Relaxed structures from a DFT study of AlMe2Cl adsorbed on bare RuO2(110)

They can include metastable forms and reference structures, such as a clean host or a free molecule. Learned potentials proposed many of the starting structures, and made any amorphous part.

A slab (AlC2ClH6O72Ru36, net moment 6.2 μB), relaxed in vdW-DF2 with the first 36 atoms held:
118
Lattice="11.6063 0 0 -4.2956 10.7821 0 0 0 30.942" pbc="T T F"
O 0 0 5.157
O 8.956 1.797 5.157
O 6.306 3.593 5.157
O 3.655 5.391 5.157
O 1.006 7.188 5.157
O -1.644 8.985 5.157
O 2.441 0.748 6.425
Ru 4.477 0.898 6.425
Ru 10.28 0.898 6.425
O 6.514 1.049 6.425
O -0.208 2.545 6.425
Ru 1.828 2.695 6.425
Ru 7.63 2.695 6.425
O 3.865 2.846 6.425
O 8.747 4.342 6.425
Ru -0.822 4.493 6.425
Ru 4.981 4.493 6.425
O 1.214 4.642 6.425
O 6.097 6.139 6.425
Ru 2.331 6.29 6.425
Ru 8.134 6.29 6.425
O -1.436 6.44 6.425
O 3.447 7.936 6.425
Ru -0.32 8.086 6.425
Ru 5.483 8.086 6.425
O 7.519 8.237 6.425
O 0.797 9.732 6.425
Ru -2.969 9.883 6.425
Ru 2.833 9.883 6.425
O 4.869 10.034 6.425
O 0 0 7.691
O 8.956 1.797 7.691
O 6.306 3.593 7.691
O 3.655 5.391 7.691
O 1.006 7.188 7.691
O -1.644 8.985 7.691
O 4.486 0.903 8.368
O 1.833 2.699 8.365
O -0.823 4.5 8.369
O 8.129 6.298 8.377
O 5.488 8.092 8.381
O 2.843 9.887 8.372
Ru 5.811 0.001 9.621
Ru 3.16 1.802 9.621
Ru 0.505 3.597 9.609
Ru 9.446 5.404 9.63
Ru 6.818 7.19 9.647
Ru 4.163 8.985 9.636
Ru 0.005 0.006 9.696
O 2.041 0.152 9.669
O 6.926 1.656 9.681
Ru 8.958 1.803 9.702
O -0.614 1.948 9.667
O 4.281 3.454 9.679
Ru 6.314 3.602 9.699
O 8.339 3.748 9.669
O 1.625 5.249 9.665
Ru 3.662 5.399 9.685
O 5.696 5.544 9.666
O -1.03 7.051 9.684
Ru 1.009 7.193 9.689
O 3.043 7.338 9.662
O 7.933 8.843 9.69
Ru -1.64 8.993 9.707
O 0.393 9.137 9.667
O 5.283 10.639 9.688
O 4.483 0.898 10.88
O 1.836 2.696 10.882
O -0.82 4.494 10.86
O 8.114 6.288 10.928
O 5.476 8.063 10.923
O 2.835 9.884 10.898
O 0.005 0.034 11.684
O 8.969 1.818 11.686
O 6.326 3.631 11.69
O 3.666 5.425 11.658
O 1.06 7.216 11.67
O -1.624 9.015 11.69
Ru 4.504 0.902 12.8
Ru 1.834 2.703 12.812
Ru -0.79 4.513 12.771
Ru 5.521 8.132 12.85
Ru 2.855 9.912 12.824
O 3.855 2.812 12.896
Ru 4.915 4.44 12.934
O 8.814 4.377 12.935
O 1.213 4.633 12.947
Ru 8.228 6.335 12.892
O -1.374 6.455 12.851
O 7.536 8.261 12.944
O 4.882 10.027 12.944
O 2.473 0.772 12.97
Ru 10.298 0.924 13.043
O 6.519 1.073 12.982
O -0.177 2.591 12.982
Ru 7.669 2.733 13.013
Ru 2.347 6.319 13.043
O 3.492 7.997 13.034
Ru -0.265 8.09 12.964
O 0.824 9.761 12.983
Ru -2.981 9.921 12.981
O 6.12 6.162 13.416
O 8.977 1.808 14.141
O 3.589 5.341 14.121
O -0.002 0.036 14.153
O 1.038 7.179 14.15
O 6.351 3.715 14.349
O -1.634 8.979 14.279
Al 6.35 5.332 15.133
Cl 8.425 6.214 15.445
C -1.365 9.363 15.642
H -0.778 10.29 15.667
H -0.801 8.564 16.127
H -2.315 9.522 16.156
C 5.275 5.734 16.712
H 4.924 6.771 16.687
H 4.394 5.093 16.772
H 5.861 5.61 17.627
